Relaxed surfaces of Ti4AlC3 (P63/mmc)

Miller indices refer to the conventional cell with roughly a = 3.1 Å, c = 23.6 Å. A slab's termination, or an adsorbate's site, needn't be the most stable one. Unless it was free, the lattice is the bulk crystal's, which may come from another functional.

A (0001) slab (2 Al, 6 C and 8 Ti atoms), relaxed in RPBE with the first 13 atoms held:
16
Lattice="3.1009 0 0 -1.5504 2.6854 0 0 0 36.1525" pbc="T T F"
Ti 0 0 6.123
C 0 1.79 7.132
Ti 1.55 0.895 8.529
C 0 0 9.726
Ti 0 1.79 10.932
C 1.55 0.895 12.29
Ti 0 0 13.353
Al 0 1.79 15.668
Ti 0 0 17.984
C 1.55 0.895 19.047
Ti 0 1.79 20.404
C 0 0 21.61
Ti 1.55 0.895 22.817
C 0 1.79 24.164
Ti 0 0 25.24
Al 1.55 0.895 27.507

A (0001) slab with H added as an adsorbate (6 Al, 18 C, 1 H and 24 Ti atoms), relaxed in RPBE with the first 39 atoms held:
49
Lattice="0 5.3709 0 -4.6513 2.6854 0 0 0 36.1525" pbc="T T F"
Al -1.55 0.895 6.137
Al -3.101 3.581 6.137
Al 0 3.581 6.137
Ti 0 0 8.407
Ti -1.55 2.685 8.407
Ti -3.101 5.371 8.407
C -3.101 1.79 9.478
C 0 1.79 9.478
C -1.55 4.476 9.478
Ti -1.55 0.895 10.836
Ti -3.101 3.581 10.836
Ti 0 3.581 10.836
C 0 0 12.042
C -1.55 2.685 12.042
C -3.101 5.371 12.042
Ti -3.101 1.79 13.248
Ti 0 1.79 13.248
Ti -1.55 4.476 13.248
C -1.55 0.895 14.606
C -3.101 3.581 14.606
C 0 3.581 14.606
Ti 0 0 15.668
Ti -1.55 2.685 15.668
Ti -3.101 5.371 15.668
Al -3.101 1.79 17.984
Al 0 1.79 17.984
Al -1.55 4.476 17.984
Ti 0 0 20.3
Ti -1.55 2.685 20.3
Ti -3.101 5.371 20.3
C -1.55 0.895 21.363
C -3.101 3.581 21.363
C 0 3.581 21.363
Ti -3.101 1.79 22.72
Ti 0 1.79 22.72
Ti -1.55 4.476 22.72
C 0 0 23.926
C -1.55 2.685 23.926
C -3.101 5.371 23.926
Ti -1.55 0.895 25.115
Ti -3.101 3.581 25.133
Ti 0 3.581 25.133
C -3.101 1.79 26.509
C 0 1.79 26.509
C -1.55 4.475 26.509
Ti -0.039 0.023 27.532
Ti -1.55 2.64 27.532
Ti -3.062 5.394 27.532
H -1.55 0.895 28.587

A (0001) slab with H added as an adsorbate (6 Al, 18 C, 1 H and 24 Ti atoms), relaxed in RPBE with the first 39 atoms held:
49
Lattice="0 5.3709 0 -4.6513 2.6854 0 0 0 36.1525" pbc="T T F"
Al -1.55 0.895 6.137
Al -3.101 3.581 6.137
Al 0 3.581 6.137
Ti 0 0 8.407
Ti -1.55 2.685 8.407
Ti -3.101 5.371 8.407
C -3.101 1.79 9.478
C 0 1.79 9.478
C -1.55 4.476 9.478
Ti -1.55 0.895 10.836
Ti -3.101 3.581 10.836
Ti 0 3.581 10.836
C 0 0 12.042
C -1.55 2.685 12.042
C -3.101 5.371 12.042
Ti -3.101 1.79 13.248
Ti 0 1.79 13.248
Ti -1.55 4.476 13.248
C -1.55 0.895 14.606
C -3.101 3.581 14.606
C 0 3.581 14.606
Ti 0 0 15.668
Ti -1.55 2.685 15.668
Ti -3.101 5.371 15.668
Al -3.101 1.79 17.984
Al 0 1.79 17.984
Al -1.55 4.476 17.984
Ti 0 0 20.3
Ti -1.55 2.685 20.3
Ti -3.101 5.371 20.3
C -1.55 0.895 21.363
C -3.101 3.581 21.363
C 0 3.581 21.363
Ti -3.101 1.79 22.72
Ti 0 1.79 22.72
Ti -1.55 4.476 22.72
C 0 0 23.926
C -1.55 2.685 23.926
C -3.101 5.371 23.926
Ti -1.548 0.894 25.125
Ti -3.101 3.584 25.125
Ti -0.003 3.579 25.125
C -3.101 1.79 26.383
C 0 1.79 26.578
C -1.55 4.476 26.578
Ti -4.578 2.643 27.543
Ti -1.624 2.643 27.543
Ti -3.101 5.456 27.543
H -3.101 1.79 28.756

A (0001) slab with N added as an adsorbate (6 Al, 18 C, 1 N and 24 Ti atoms), relaxed in RPBE with the first 39 atoms held:
49
Lattice="0 5.3709 0 -4.6513 2.6854 0 0 0 36.1525" pbc="T T F"
Al -1.55 0.895 6.137
Al -3.101 3.581 6.137
Al 0 3.581 6.137
Ti 0 0 8.407
Ti -1.55 2.685 8.407
Ti -3.101 5.371 8.407
C -3.101 1.79 9.478
C 0 1.79 9.478
C -1.55 4.476 9.478
Ti -1.55 0.895 10.836
Ti -3.101 3.581 10.836
Ti 0 3.581 10.836
C 0 0 12.042
C -1.55 2.685 12.042
C -3.101 5.371 12.042
Ti -3.101 1.79 13.248
Ti 0 1.79 13.248
Ti -1.55 4.476 13.248
C -1.55 0.895 14.606
C -3.101 3.581 14.606
C 0 3.581 14.606
Ti 0 0 15.668
Ti -1.55 2.685 15.668
Ti -3.101 5.371 15.668
Al -3.101 1.79 17.984
Al 0 1.79 17.984
Al -1.55 4.476 17.984
Ti 0 0 20.3
Ti -1.55 2.685 20.3
Ti -3.101 5.371 20.3
C -1.55 0.895 21.363
C -3.101 3.581 21.363
C 0 3.581 21.363
Ti -3.101 1.79 22.72
Ti 0 1.79 22.72
Ti -1.55 4.476 22.72
C 0 0 23.926
C -1.55 2.685 23.926
C -3.101 5.371 23.926
Ti -1.55 0.895 25.147
Ti -3.1 3.58 25.147
Ti 0 3.58 25.092
C -4.651 4.484 26.496
C -1.542 4.471 26.496
C -3.108 7.156 26.496
Ti -1.417 2.761 27.586
Ti -3.233 5.447 27.586
Ti -4.65 7.903 27.586
N -4.651 6.266 28.663
